Relaxed structures: I4/m Ti5Te4(110) on P42/mnm CrO2(100)

2 cells of Ti5Te4(110) on 4 of CrO2(100), with [001] along [01-2]; the film is strained by −1.0% and −3.3% in the plane and +1.6% along its normal. The learned potential PET-MAD placed the film on the substrate, for up to three pairs of terminations. DFT then relaxed up to 6 Å on each side of the interface, with the rest of the substrate held and the rest of the film rigid, and the same atoms of each slab alone.

The interface (24 Cr, 48 O, 16 Te and 20 Ti atoms), relaxed in r2SCAN+rVV10:
108
Lattice="5.8283 4.4063 0 -5.8283 4.4063 0 0 0 40.32" pbc="T T F"
O 0 1.333 6.62
O -2.914 5.74 6.62
O 0 5.74 6.62
O 2.914 5.74 6.62
Cr -1.457 2.203 7.489
Cr 1.457 2.203 7.489
Cr -1.457 6.609 7.489
Cr 1.457 6.609 7.489
O -2.914 3.073 8.359
O 0 3.073 8.359
O 2.914 3.073 8.359
O 0 7.479 8.359
O -4.371 5.276 8.823
O -1.457 5.276 8.823
O 1.457 5.276 8.823
O 4.371 5.276 8.823
Cr 0 0 9.692
Cr -2.914 4.406 9.692
Cr 0 4.406 9.692
Cr 2.914 4.406 9.692
O -4.371 3.537 10.562
O -1.457 3.537 10.562
O 1.457 3.537 10.562
O 4.371 3.537 10.562
O 0 1.333 11.026
O -2.914 5.74 11.026
O 0 5.74 11.026
O 2.914 5.74 11.026
Cr -1.457 2.203 11.896
Cr 1.457 2.203 11.896
Cr -1.457 6.609 11.896
Cr 1.457 6.609 11.896
O -2.914 3.073 12.765
O 0 3.073 12.765
O 2.914 3.073 12.765
O 0 7.479 12.765
O -4.371 5.276 13.229
O -1.457 5.276 13.229
O 1.457 5.276 13.229
O 4.371 5.276 13.229
Cr -2.916 4.395 14.066
Cr 0.003 4.4 14.078
Cr 2.921 4.391 14.077
Cr -0.006 8.804 14.081
O -4.375 3.515 14.919
O -1.453 3.525 14.944
O 1.455 3.518 14.943
O 4.371 3.505 14.928
O -0.006 1.312 15.512
O -2.934 5.683 15.48
O 0.003 5.688 15.492
O 2.935 5.697 15.499
Cr 1.47 2.217 16.247
Cr 1.476 6.639 16.227
Cr -1.461 2.249 16.261
Cr -1.485 6.597 16.254
O 2.913 3.141 17.121
O -2.916 3.155 17.128
O -0.029 7.531 17.084
O 0.038 3.195 17.27
O 1.493 5.513 17.835
O -1.558 5.471 17.88
O 1.345 1.032 17.965
O -1.335 1.083 18.001
Cr 2.908 4.429 18.379
Cr -2.955 4.29 18.548
Cr -0.036 4.687 18.467
Cr 0.01 8.519 18.511
Ti 0.031 2.325 18.981
O -4.478 3.486 19.442
O -1.345 3.488 19.459
O 1.592 3.455 19.619
O 4.187 3.541 19.566
Ti 3.039 3.133 20.914
Te -3.128 4.844 21.711
Te -0.129 6.773 21.802
Te 3.324 5.434 22.408
Te 0.376 3.169 22.589
Ti -1.208 5.117 23.63
Ti 1.75 7.433 23.623
Ti 4.731 3.623 24.116
Ti 1.818 1.398 24.178
Ti 2.041 4.203 24.545
Ti -1.003 1.934 24.568
Te -2.522 3.895 25.732
Te 0.397 6.113 25.69
Ti -5.171 4.33 26.427
Ti -2.257 6.533 26.427
Te 0.864 2.635 26.576
Te 3.778 4.838 26.576
Te -4.474 3.429 28.952
Te -1.56 5.632 28.952
Ti 1.562 1.736 29.102
Ti 4.476 3.939 29.102
Te -1.095 2.18 29.764
Te 1.82 4.383 29.764
Ti -2.661 4.067 30.981
Ti 0.254 6.271 30.981
Ti 0.367 0.3 31.353
Ti 3.282 2.503 31.353
Ti 0.479 3.134 31.843
Ti 3.393 5.337 31.843
Te -1.085 5.007 33.076
Te 1.83 7.21 33.076
Ti -3.763 5.487 33.367
Ti -0.848 7.69 33.367
Te -0.588 1.531 33.874
Te 2.326 3.734 33.874

The strained slab of I4/m Ti5Te4(110) alone (16 Te and 20 Ti atoms), relaxed in r2SCAN+rVV10:
36
Lattice="5.8283 4.4063 0 -5.8283 4.4063 0 0 0 25.6" pbc="T T F"
Te -3.144 5.058 6.692
Te -0.23 7.261 6.692
Ti 0.014 1.107 7.208
Ti 2.928 3.311 7.207
Te 0.265 3.774 7.477
Te 3.179 5.977 7.477
Ti -4.183 3.425 8.724
Ti -1.268 5.628 8.724
Ti 1.726 1.877 9.196
Ti 4.639 4.08 9.196
Ti -1.08 2.516 9.569
Ti 1.834 4.719 9.569
Te -2.633 4.403 10.789
Te 0.282 6.606 10.789
Ti 0.538 0.433 11.46
Ti 3.452 2.636 11.46
Te 0.744 3.144 11.61
Te 3.659 5.347 11.61
Te -4.593 3.938 13.985
Te -1.679 6.141 13.985
Ti 1.442 2.245 14.136
Ti 4.357 4.449 14.136
Te -1.214 2.689 14.798
Te 1.7 4.893 14.798
Ti -2.78 4.577 16.015
Ti 0.134 6.78 16.015
Ti 0.248 0.809 16.387
Ti 3.162 3.013 16.387
Ti 0.359 3.643 16.877
Ti 3.274 5.846 16.877
Te -4.118 3.313 18.109
Te -1.204 5.516 18.109
Ti 1.946 1.59 18.4
Ti 4.86 3.793 18.4
Te -0.708 2.04 18.907
Te 2.206 4.243 18.907
